Relaxed surfaces of LaInAg2Cd8 (I41/amd)

Miller indices refer to the conventional cell with roughly a = 11.8 Å, c = 7.5 Å. A slab's termination, or an adsorbate's site, needn't be the most stable one. Unless it was free, the lattice is the bulk crystal's, which may come from another functional.

A (210) slab (16 Ag, 64 Cd, 8 In and 8 La atoms), relaxed in RPBE with the first 42 atoms held:
96
Lattice="7.7376 0 0 0 27.1737 0 0 0 26.3239" pbc="T T F"
Cd 1.367 4.262 11.59
Cd 2.501 17.849 11.59
Cd 6.37 11.008 11.685
Cd 5.236 24.595 11.685
Cd 4.436 13.375 11.758
Cd 7.17 26.962 11.758
Ag 1.934 1.359 11.896
La 0.967 8.152 11.896
In 4.836 8.152 11.896
Ag 1.934 14.946 11.896
La 2.902 21.739 11.896
In 6.77 21.739 11.896
Cd 4.436 2.929 12.035
Cd 7.17 16.516 12.035
Cd 6.37 5.296 12.108
Cd 5.236 18.883 12.108
Cd 1.367 12.043 12.202
Cd 2.501 25.629 12.202
Cd 7.17 2.412 13.069
Cd 4.436 15.998 13.069
Ag 3.869 10.869 13.255
Ag 0 24.456 13.255
Cd 3.302 5.741 13.44
Cd 0.567 19.327 13.44
Cd 6.37 9.696 14.308
Cd 5.236 23.283 14.308
Cd 2.501 2.856 14.402
Cd 1.367 16.443 14.402
Cd 0.567 5.223 14.475
Cd 3.302 18.81 14.475
In 0.967 0 14.613
La 4.836 0 14.613
Ag 5.803 6.793 14.613
In 2.902 13.587 14.613
La 6.77 13.587 14.613
Ag 5.803 20.38 14.613
Cd 3.302 8.364 14.752
Cd 1.367 10.731 14.825
Cd 0.567 21.951 14.752
Cd 2.501 24.318 14.825
Cd 5.236 3.89 14.919
Cd 6.37 17.477 14.919
Ag 4.408 0.671 8.066
Ag 7.198 14.258 8.066
Cd 0.618 8.533 8.487
Cd 3.251 22.12 8.487
Cd 5.076 12.428 8.686
Cd 6.531 26.015 8.686
Cd 1.205 5.463 8.838
Cd 0.276 11.442 8.796
Cd 2.664 19.05 8.838
Cd 3.593 25.029 8.796
In 2.801 2.827 8.919
In 1.067 16.414 8.919
Cd 3.436 7.712 9.042
Cd 0.433 21.299 9.042
Cd 6.182 6.415 9.103
Cd 5.424 20.002 9.103
Cd 1.471 0.051 9.178
Cd 2.398 13.638 9.178
Ag 5.765 9.498 9.276
Ag 5.841 23.085 9.276
La 6.793 2.664 9.554
La 4.814 16.251 9.554
Cd 3.057 10.568 10.048
Cd 0.811 24.155 10.048
Ag 3.904 5.184 10.347
Ag 7.702 18.771 10.347
Cd 4.427 0.274 10.897
Cd 7.179 13.861 10.897
Cd 0.51 7.792 16.055
Cd 3.359 21.379 16.055
Ag 0.094 3.076 16.274
Ag 3.775 16.663 16.274
Cd 4.628 11.271 16.436
Cd 6.979 24.858 16.436
La 2.999 5.465 16.888
La 0.869 19.052 16.888
Ag 1.892 12.341 17.202
Ag 1.976 25.928 17.202
Cd 5.251 8.201 17.322
Cd 6.355 21.788 17.322
Cd 2.399 1.809 17.414
Cd 1.47 15.396 17.414
Cd 7.381 0.522 17.515
In 6.652 5.506 17.504
Cd 7.383 10.38 17.518
Cd 4.225 14.109 17.515
In 4.954 19.093 17.504
Cd 4.224 23.966 17.518
Cd 5.166 2.768 17.719
Cd 2.535 9.385 17.678
Cd 6.44 16.355 17.719
Cd 1.333 22.972 17.678
Cd 7.043 13.287 18.038
Cd 4.563 26.874 18.038

A (110) slab (8 Ag, 32 Cd, 4 In and 4 La atoms), relaxed in RPBE with the first 20 atoms held:
48
Lattice="7.7376 0 0 0 17.1862 0 0 0 24.2331" pbc="T T F"
Cd 7.17 5.742 10.596
Cd 2.501 7.147 10.596
Cd 3.302 14.335 10.596
Cd 6.37 15.74 10.596
Cd 4.436 4.924 11.414
Cd 5.236 7.965 11.414
Cd 0.567 13.518 11.414
Cd 1.367 16.558 11.414
In 2.902 2.148 12.117
La 6.77 2.148 12.117
La 2.902 10.741 12.117
In 6.77 10.741 12.117
Cd 1.367 4.924 12.819
Cd 0.567 7.965 12.819
Cd 5.236 13.518 12.819
Cd 4.436 16.558 12.819
Cd 6.37 5.742 13.637
Cd 3.302 7.147 13.637
Cd 2.501 14.335 13.637
Cd 7.17 15.74 13.637
In 4.836 15.038 7.654
Cd 6.436 0.475 8.246
Cd 3.235 12.414 8.246
La 0.967 15.038 8.34
Cd 1.572 1.314 8.751
Cd 7.132 3.362 8.821
Cd 2.54 9.528 8.821
Cd 0.362 11.576 8.751
Cd 4.297 2.663 9.269
Cd 5.375 10.226 9.269
Ag 5.858 13.05 9.697
Ag 3.814 17.026 9.697
Ag 1.869 4.13 10.062
Ag 0.065 8.76 10.062
Ag 1.869 0.167 14.172
Ag 0.065 12.723 14.172
Ag 3.814 4.457 14.537
Ag 5.858 8.433 14.537
Cd 4.297 1.633 14.964
Cd 5.375 11.257 14.964
Cd 7.132 0.935 15.412
Cd 2.54 11.955 15.412
Cd 1.572 2.983 15.482
Cd 0.362 9.907 15.482
La 0.967 6.445 15.893
Cd 6.436 3.821 15.987
Cd 3.235 9.068 15.987
In 4.836 6.445 16.579

A (110) slab (8 Ag, 32 Cd, 4 In and 4 La atoms), relaxed in RPBE with the first 26 atoms held:
48
Lattice="7.7376 0 0 0 17.1862 0 0 0 24.2331" pbc="T T F"
In 4.836 15.038 6.404
Cd 6.436 0.475 6.996
Cd 3.235 12.414 6.996
La 0.967 15.038 7.09
Cd 1.572 1.314 7.501
Cd 0.362 11.576 7.501
Cd 7.132 3.362 7.571
Cd 2.54 9.528 7.571
Cd 4.297 2.663 8.019
Cd 5.375 10.226 8.019
Ag 5.858 13.05 8.447
Ag 3.814 17.026 8.447
Ag 1.869 4.13 8.812
Ag 0.065 8.76 8.812
Cd 7.17 5.742 9.346
Cd 2.501 7.147 9.346
Cd 3.302 14.335 9.346
Cd 6.37 15.74 9.346
Cd 4.436 4.924 10.164
Cd 5.236 7.965 10.164
Cd 0.567 13.518 10.164
Cd 1.367 16.558 10.164
In 2.902 2.148 10.867
La 6.77 2.148 10.867
La 2.902 10.741 10.867
In 6.77 10.741 10.867
Cd 1.404 4.804 11.668
Cd 0.531 8.086 11.668
Cd 5.17 13.404 11.676
Cd 4.502 16.672 11.676
Cd 6.321 5.579 12.359
Cd 3.351 7.31 12.359
Cd 2.459 14.569 12.583
Cd 7.213 15.507 12.583
Ag 1.767 0.265 12.906
Ag 0.168 12.625 12.906
Ag 3.703 4.59 13.473
Ag 5.969 8.3 13.473
Cd 4.178 1.745 13.799
Cd 5.494 11.144 13.799
Cd 6.974 0.897 14.099
Cd 2.698 11.993 14.099
Cd 1.456 2.96 14.289
Cd 0.478 9.93 14.289
La 0.967 6.445 14.649
Cd 6.373 3.82 14.834
Cd 3.299 9.07 14.834
In 4.836 6.445 15.461

A (110) slab with H added as an adsorbate (8 Ag, 32 Cd, 1 H, 4 In and 4 La atoms), relaxed in RPBE with the first 26 atoms held:
49
Lattice="7.7376 0 0 0 17.1862 0 0 0 24.2331" pbc="T T F"
In 4.836 15.038 6.404
Cd 6.436 0.475 6.996
Cd 3.235 12.414 6.996
La 0.967 15.038 7.09
Cd 1.572 1.314 7.501
Cd 0.362 11.576 7.501
Cd 7.132 3.362 7.571
Cd 2.54 9.528 7.571
Cd 4.297 2.663 8.019
Cd 5.375 10.226 8.019
Ag 5.858 13.05 8.447
Ag 3.814 17.026 8.447
Ag 1.869 4.13 8.812
Ag 0.065 8.76 8.812
Cd 7.17 5.742 9.346
Cd 2.501 7.147 9.346
Cd 3.302 14.335 9.346
Cd 6.37 15.74 9.346
Cd 4.436 4.924 10.164
Cd 5.236 7.965 10.164
Cd 0.567 13.518 10.164
Cd 1.367 16.558 10.164
In 2.902 2.148 10.867
La 6.77 2.148 10.867
La 2.902 10.741 10.867
In 6.77 10.741 10.867
Cd 1.434 4.851 11.665
Cd 0.477 8.062 11.714
Cd 5.165 13.378 11.694
Cd 4.506 16.671 11.665
Cd 6.346 5.572 12.349
Cd 3.381 7.351 12.404
Cd 2.463 14.568 12.551
Cd 7.207 15.486 12.576
Ag 1.759 0.254 12.894
Ag 0.176 12.618 12.894
Ag 3.783 4.58 13.377
Ag 5.975 8.177 13.734
Cd 4.162 1.71 13.813
Cd 5.495 11.036 13.763
Cd 6.965 0.863 14.072
Cd 2.736 12.001 14.065
Cd 1.452 2.986 14.201
Cd 0.526 9.929 14.208
La 0.949 6.447 14.738
Cd 6.362 3.755 14.812
Cd 3.283 9.059 14.906
H 6.451 7.115 15.388
In 4.608 6.189 15.746

A (110) slab with H added as an adsorbate (8 Ag, 32 Cd, 1 H, 4 In and 4 La atoms), relaxed in RPBE with the first 26 atoms held:
49
Lattice="7.7376 0 0 0 17.1862 0 0 0 24.2331" pbc="T T F"
In 4.836 15.038 6.404
Cd 6.436 0.475 6.996
Cd 3.235 12.414 6.996
La 0.967 15.038 7.09
Cd 1.572 1.314 7.501
Cd 0.362 11.576 7.501
Cd 7.132 3.362 7.571
Cd 2.54 9.528 7.571
Cd 4.297 2.663 8.019
Cd 5.375 10.226 8.019
Ag 5.858 13.05 8.447
Ag 3.814 17.026 8.447
Ag 1.869 4.13 8.812
Ag 0.065 8.76 8.812
Cd 7.17 5.742 9.346
Cd 2.501 7.147 9.346
Cd 3.302 14.335 9.346
Cd 6.37 15.74 9.346
Cd 4.436 4.924 10.164
Cd 5.236 7.965 10.164
Cd 0.567 13.518 10.164
Cd 1.367 16.558 10.164
In 2.902 2.148 10.867
La 6.77 2.148 10.867
La 2.902 10.741 10.867
In 6.77 10.741 10.867
Cd 0.515 8.046 11.648
Cd 1.431 4.796 11.731
Cd 5.176 13.385 11.671
Cd 4.511 16.67 11.66
Cd 3.309 7.296 12.339
Cd 6.318 5.591 12.375
Cd 2.47 14.57 12.551
Cd 7.215 15.499 12.559
Ag 1.778 0.265 12.898
Ag 0.193 12.626 12.897
Ag 5.874 8.378 13.27
Ag 3.736 4.638 13.6
Cd 4.182 1.753 13.76
Cd 5.525 11.198 13.875
Cd 6.983 0.859 14.074
Cd 2.725 12.028 14.101
Cd 0.492 9.914 14.207
Cd 1.465 2.978 14.324
Cd 6.364 3.746 14.76
La 0.884 6.497 14.759
Cd 3.318 9.118 14.814
In 4.873 6.507 15.53
H 6.73 6.85 16.076

A (110) slab with H added as an adsorbate (8 Ag, 32 Cd, 1 H, 4 In and 4 La atoms), relaxed in RPBE with the first 26 atoms held:
49
Lattice="7.7376 0 0 0 17.1862 0 0 0 24.2331" pbc="T T F"
In 4.836 15.038 6.404
Cd 6.436 0.475 6.996
Cd 3.235 12.414 6.996
La 0.967 15.038 7.09
Cd 1.572 1.314 7.501
Cd 0.362 11.576 7.501
Cd 7.132 3.362 7.571
Cd 2.54 9.528 7.571
Cd 4.297 2.663 8.019
Cd 5.375 10.226 8.019
Ag 5.858 13.05 8.447
Ag 3.814 17.026 8.447
Ag 1.869 4.13 8.812
Ag 0.065 8.76 8.812
Cd 7.17 5.742 9.346
Cd 2.501 7.147 9.346
Cd 3.302 14.335 9.346
Cd 6.37 15.74 9.346
Cd 4.436 4.924 10.164
Cd 5.236 7.965 10.164
Cd 0.567 13.518 10.164
Cd 1.367 16.558 10.164
In 2.902 2.148 10.867
La 6.77 2.148 10.867
La 2.902 10.741 10.867
In 6.77 10.741 10.867
Cd 0.545 7.944 11.571
Cd 4.488 16.716 11.646
Cd 1.451 4.776 11.737
Cd 5.165 13.379 11.717
Cd 3.389 7.266 12.348
Cd 6.341 5.549 12.37
Cd 7.185 15.643 12.517
Cd 2.462 14.692 12.588
Ag 1.777 0.353 12.91
Ag 0.167 12.835 12.953
Ag 5.971 8.471 13.255
Cd 4.237 1.864 13.746
Ag 3.727 4.723 13.714
Cd 0.62 10.087 13.717
Cd 2.85 12.169 14.011
Cd 7.019 0.999 14.124
Cd 5.664 11.334 14.142
Cd 1.513 3.033 14.377
Cd 3.461 9.222 14.636
La 1.016 6.613 14.693
Cd 6.45 3.867 14.906
In 5.214 6.624 15.386
H 2.126 8.397 15.75

A (110) slab with CO added as an adsorbate (8 Ag, 1 C, 32 Cd, 4 In, 4 La and 1 O atoms), relaxed in RPBE with the first 26 atoms held:
50
Lattice="7.7376 0 0 0 17.1862 0 0 0 24.2331" pbc="T T F"
In 4.836 15.038 6.404
Cd 6.436 0.475 6.996
Cd 3.235 12.414 6.996
La 0.967 15.038 7.09
Cd 1.572 1.314 7.501
Cd 0.362 11.576 7.501
Cd 7.132 3.362 7.571
Cd 2.54 9.528 7.571
Cd 4.297 2.663 8.019
Cd 5.375 10.226 8.019
Ag 5.858 13.05 8.447
Ag 3.814 17.026 8.447
Ag 1.869 4.13 8.812
Ag 0.065 8.76 8.812
Cd 7.17 5.742 9.346
Cd 2.501 7.147 9.346
Cd 3.302 14.335 9.346
Cd 6.37 15.74 9.346
Cd 4.436 4.924 10.164
Cd 5.236 7.965 10.164
Cd 0.567 13.518 10.164
Cd 1.367 16.558 10.164
In 2.902 2.148 10.867
La 6.77 2.148 10.867
La 2.902 10.741 10.867
In 6.77 10.741 10.867
Cd 0.564 8.034 11.614
Cd 1.439 4.813 11.7
Cd 5.176 13.399 11.658
Cd 4.507 16.699 11.692
Cd 6.312 5.584 12.363
Cd 3.338 7.314 12.383
Cd 2.468 14.605 12.564
Cd 7.217 15.534 12.561
Ag 1.756 0.313 12.899
Ag 0.193 12.655 12.902
Ag 5.92 8.477 13.178
Ag 3.684 4.729 13.687
Cd 4.178 1.864 13.762
Cd 5.541 11.284 13.941
Cd 6.96 0.941 14.084
Cd 2.733 12.054 14.105
Cd 0.503 9.949 14.177
Cd 1.425 3.038 14.307
La 0.881 6.579 14.75
Cd 6.338 3.853 14.872
Cd 3.329 9.134 14.855
In 5.113 6.716 15.422
C 0.263 8.008 16.884
O 0.05 8.582 17.867

A (110) slab (8 Ag, 32 Cd, 4 In and 4 La atoms), relaxed in RPBE with the first 26 atoms held:
48
Lattice="7.7376 0 0 0 17.1862 0 0 0 24.2331" pbc="T T F"
In 4.836 15.038 6.404
Cd 6.436 0.475 6.996
Cd 3.235 12.414 6.996
La 0.967 15.038 7.09
Cd 1.572 1.314 7.501
Cd 0.362 11.576 7.501
Cd 7.132 3.362 7.571
Cd 2.54 9.528 7.571
Cd 4.297 2.663 8.019
Cd 5.375 10.226 8.019
Ag 5.858 13.05 8.447
Ag 3.814 17.026 8.447
Ag 1.869 4.13 8.812
Ag 0.065 8.76 8.812
Cd 7.17 5.742 9.346
Cd 2.501 7.147 9.346
Cd 3.302 14.335 9.346
Cd 6.37 15.74 9.346
Cd 4.436 4.924 10.164
Cd 5.236 7.965 10.164
Cd 0.567 13.518 10.164
Cd 1.367 16.558 10.164
In 2.902 2.148 10.867
La 6.77 2.148 10.867
La 2.902 10.741 10.867
In 6.77 10.741 10.867
Cd 0.536 8.054 11.639
Cd 1.414 4.817 11.67
Cd 5.167 13.404 11.668
Cd 4.495 16.688 11.685
Cd 6.305 5.559 12.367
Cd 3.341 7.32 12.371
Cd 2.451 14.583 12.572
Cd 7.208 15.523 12.558
Ag 1.746 0.293 12.897
Ag 0.163 12.637 12.902
Ag 5.94 8.351 13.35
Ag 3.682 4.646 13.552
Cd 4.165 1.791 13.803
Cd 5.473 11.177 13.824
Cd 6.95 0.912 14.095
Cd 2.687 12.009 14.106
Cd 0.472 9.923 14.237
Cd 1.418 2.999 14.273
La 0.929 6.462 14.642
Cd 6.345 3.827 14.896
Cd 3.277 9.078 14.881
In 4.935 6.543 15.448
